Relaxed surfaces of Sc6B8NF (P3m1)

Miller indices refer to the conventional cell with roughly a = 3.2 Å, c = 20.1 Å. A slab's termination, or an adsorbate's site, needn't be the most stable one. Unless it was free, the lattice is the bulk crystal's, which may come from another functional.

A (11-22) slab (56 B, 7 F, 7 N and 42 Sc atoms), relaxed in r2SCAN with the first 43 atoms held:
112
Lattice="5.4675 0 0 0 20.3032 0 0 0 25.6817" pbc="T T F"
Sc 0 19.322 10.906
Sc 2.734 9.666 10.984
B 1.823 0.712 11.173
B 3.645 0.713 11.173
B 0.911 11.392 11.256
B 4.556 11.428 11.262
Sc 0 2.457 11.447
Sc 2.734 13.133 11.53
B 1.823 4.208 11.723
B 3.645 4.209 11.723
N 0.911 14.537 11.751
Sc 4.556 15.588 11.916
Sc 0 5.937 11.995
F 2.734 16.929 12.127
B 1.823 7.688 12.271
B 3.645 7.689 12.271
Sc 0 9.421 12.544
Sc 2.734 19.077 12.465
B 0.911 0.468 12.732
B 4.556 0.467 12.732
B 3.645 11.147 12.815
B 1.823 11.183 12.821
Sc 2.734 2.212 13.007
Sc 0 12.887 13.089
B 0.911 3.964 13.282
B 4.556 3.963 13.282
N 3.645 14.292 13.31
Sc 1.823 15.343 13.476
Sc 2.734 5.691 13.554
F 0 16.684 13.687
B 0.911 7.444 13.83
B 4.556 7.442 13.83
Sc 0 18.831 14.025
Sc 2.734 9.176 14.103
B 1.823 0.221 14.291
B 3.645 0.222 14.291
B 0.911 10.901 14.374
B 4.556 10.937 14.38
Sc 0 1.966 14.566
Sc 2.734 12.642 14.648
B 1.823 3.717 14.841
B 3.645 3.718 14.841
N 0.911 14.046 14.869
F 5.196 18.007 7.642
Sc 5.443 20.116 7.662
Sc 2.709 10.152 7.829
B 0.768 8.413 7.891
B 4.689 8.407 7.888
B 1.893 1.105 8.161
B 3.564 1.112 8.16
Sc 5.467 2.904 8.247
B 0.789 11.877 8.299
B 4.616 11.922 8.306
Sc 2.524 13.564 8.344
N 0.96 15.06 8.707
Sc 4.789 16.168 8.652
B 1.936 4.643 8.809
B 3.526 4.641 8.812
Sc 5.466 6.361 8.785
F 2.93 17.471 9.108
B 1.833 8.221 9.158
B 3.619 8.222 9.151
Sc 2.736 19.556 9.394
Sc 5.45 9.96 9.49
B 0.899 0.913 9.625
B 4.564 0.911 9.627
B 3.602 11.645 9.683
B 1.819 11.676 9.717
Sc 2.731 2.653 9.889
Sc 5.433 13.441 9.958
N 3.688 14.837 10.057
B 0.888 4.422 10.155
B 4.577 4.421 10.155
Sc 1.906 15.899 10.264
Sc 2.732 6.225 10.441
F 0.006 17.193 10.444
B 0.898 7.935 10.72
B 4.565 7.933 10.72
Sc 5.465 5.421 15.07
Sc 4.581 15.151 15.078
F 2.773 16.468 15.16
B 1.819 7.227 15.381
B 3.643 7.226 15.382
Sc 2.719 18.589 15.57
Sc 5.458 8.898 15.667
B 1.825 10.706 15.94
B 0.887 20.259 15.863
B 4.564 20.255 15.856
B 3.61 10.664 15.959
Sc 2.726 1.717 16.139
Sc 5.45 12.475 16.251
B 0.887 3.472 16.401
B 4.575 3.472 16.4
N 3.7 13.868 16.601
Sc 1.877 14.919 16.568
Sc 2.731 5.317 16.674
B 0.846 6.867 16.821
B 4.616 6.869 16.821
Sc 2.715 8.642 17.301
B 0.788 10.46 17.334
B 4.637 10.48 17.325
B 1.885 20.005 17.291
B 3.557 20.025 17.284
Sc 5.41 18.519 17.557
Sc 5.458 1.468 17.752
B 1.928 3.337 17.783
B 3.535 3.334 17.784
Sc 2.546 12.174 17.788
N 1.008 13.704 17.921
Sc 5.465 5.008 18.169
Sc 4.883 14.876 18.164
F 5.045 16.844 18.8
